Relaxed structures from a DFT study of Ni substituting for Co at the Σ11 (113)[1-10] symmetric tilt grain boundary in fluorite CoSi2

They can include metastable forms and reference structures, such as a clean host or a free molecule. Learned potentials proposed many of the starting structures, and made any amorphous part.

A slab (Co59NiSi120), relaxed in r2SCAN with the first 26 atoms held:
180
Lattice="9.3966 6.233 0 -5.638 6.233 0 0 0 36.9" pbc="T T F"
Si 1.898 6.158 16.86
Si 3.777 12.391 16.86
Si -1.894 6.297 16.988
Si 5.623 6.297 16.988
Co -0.006 2.196 17.152
Co 1.874 8.429 17.152
Si -3.769 4.502 17.34
Si 3.748 4.502 17.34
Si -0.004 4.662 17.339
Si 1.875 10.895 17.339
Co -3.834 6.801 18.39
Co 3.683 6.801 18.39
Co 0.057 6.857 18.439
Co 7.574 6.857 18.439
Si -1.757 2.994 18.504
Si 1.75 2.966 18.503
Si 0.123 9.226 18.504
Si 3.63 9.199 18.503
Si -3.775 4.689 19.567
Si 3.742 4.689 19.567
Si 0.009 4.753 19.599
Si 1.889 10.986 19.599
Si -1.894 6.41 19.857
Si 5.624 6.41 19.857
Si 0.006 0.122 19.954
Si 1.886 6.355 19.954
Si -0.045 3.308 6.502
Si 1.834 9.541 6.502
Co 0.043 5.592 6.836
Co 7.56 5.592 6.836
Si 0.108 7.9 7.226
Si 7.625 7.9 7.226
Si 1.733 1.738 7.258
Si 3.613 7.971 7.258
Si -1.783 6.137 7.972
Si 5.734 6.137 7.973
Si -5.604 6.228 7.971
Si 1.913 6.227 7.971
Co -1.922 8.365 8.243
Co 5.595 8.365 8.243
Co -0.018 2.237 8.615
Co 1.861 8.469 8.614
Si -3.781 4.382 8.699
Si 3.736 4.382 8.699
Si 0.026 4.477 8.771
Si 1.905 10.71 8.771
Si -1.976 2.722 9.588
Si 1.931 2.734 9.623
Si -0.096 8.955 9.588
Si 3.81 8.967 9.623
Co -1.923 5.003 9.905
Co 1.917 5.003 9.946
Co 5.594 5.003 9.905
Co 3.797 11.236 9.946
Si -1.897 7.275 10.334
Si 5.621 7.275 10.334
Si -0.006 0.995 10.457
Si 1.873 7.228 10.457
Si -0.017 5.571 11.12
Si 7.501 5.571 11.12
Si -3.75 5.572 11.176
Si 3.768 5.572 11.176
Co 1.9 1.593 11.616
Co -0.039 7.818 11.598
Co 3.779 7.826 11.616
Co 7.478 7.818 11.599
Si -1.896 3.873 11.955
Si 1.89 3.88 11.966
Si 5.621 3.873 11.955
Si 3.769 10.113 11.966
Si -0.014 2.16 12.794
Si -1.883 8.397 12.834
Si 1.866 8.393 12.794
Si 5.634 8.397 12.834
Co -0.008 4.466 13.11
Co 1.871 10.7 13.11
Co -3.758 4.452 13.177
Co 3.759 4.452 13.177
Si -3.767 6.714 13.621
Si 0 6.715 13.613
Si 3.75 6.714 13.621
Si 7.517 6.715 13.613
Si -1.875 5.024 14.346
Si 1.865 5.026 14.338
Si 5.642 5.024 14.346
Si 3.744 11.259 14.338
Co -0.007 1.048 14.874
Co -1.88 7.261 14.885
Co 1.873 7.281 14.874
Co 5.637 7.261 14.885
Si 3.762 3.315 15.136
Si -0.011 3.357 15.059
Si 5.642 9.548 15.136
Si 1.869 9.59 15.059
Si 1.946 1.595 16.057
Si 3.825 7.828 16.057
Si -0.081 7.85 16.075
Si 7.436 7.85 16.075
Co -1.856 3.929 16.399
Co 1.845 3.88 16.38
Co 5.661 3.929 16.399
Co 3.724 10.113 16.38
Co 1.869 4.016 20.517
Co -1.876 4.079 20.5
Co 5.64 4.079 20.5
Co 3.749 10.249 20.517
Si 1.878 1.737 20.758
Si -0.006 8 20.758
Si 3.758 7.971 20.76
Si 7.511 7.999 20.758
Si -0.013 3.454 21.746
Si 3.764 3.46 21.747
Si 1.867 9.687 21.745
Si 5.643 9.692 21.745
Co -0.004 1.181 21.949
Co -1.883 7.415 21.931
Co 5.635 7.414 21.931
Co 1.876 7.413 21.95
Si -1.886 5.17 22.522
Si 1.877 5.164 22.505
Si 5.627 5.169 22.523
Si 3.757 11.396 22.509
Si -3.759 6.848 23.205
Si 3.76 6.85 23.201
Si -0.008 6.863 23.216
Si 7.511 6.861 23.22
Co -3.764 4.592 23.726
Co 0.002 4.602 23.706
Co 3.748 4.592 23.733
Co 1.879 10.835 23.702
Si -0.012 2.298 24.011
Si -1.891 8.518 24.029
Si 1.87 8.537 24.011
Si 5.624 8.52 24.031
Si -1.875 4.027 24.892
Si 1.864 3.992 24.873
Si 5.648 4.026 24.889
Si 3.747 10.241 24.886
Co 1.843 1.706 25.228
Co 3.72 7.935 25.228
Co 0.01 7.976 25.238
Co 7.529 7.977 25.238
Si -3.766 5.704 25.714
Si 0.01 5.734 25.664
Si 3.774 5.71 25.707
Si 7.549 5.726 25.676
Si -1.887 7.406 26.42
Si 5.636 7.413 26.419
Si -0.03 1.161 26.504
Si 1.853 7.423 26.499
Ni 1.842 5.133 26.938
Co -1.804 5.176 26.91
Co 5.699 5.181 26.905
Co 3.723 11.357 26.945
Si 1.805 2.792 27.188
Si -1.879 2.874 27.234
Si -0.001 9.111 27.232
Si 3.692 9.06 27.177
Si -3.68 4.613 28.017
Si 3.861 4.605 28.038
Si -0.1 4.549 28.216
Si 1.813 10.782 28.161
Co -1.947 8.599 28.339
Co 5.571 8.597 28.341
Co -0.043 2.296 28.574
Co 1.832 8.522 28.56
Si 0.013 0.058 28.931
Si -1.87 6.334 28.948
Si 1.87 6.306 28.999
Si 5.662 6.332 28.951
Co 1.908 3.985 29.208
Co 3.788 10.197 29.234
Si -0.129 8.046 29.572
Si 7.393 8.053 29.574
Si 1.908 1.702 29.66
Si 3.788 7.925 29.651
Co -3.765 5.689 29.975
Co 3.758 5.682 29.973
Si 3.916 3.5 30.428
Si 5.798 9.738 30.419
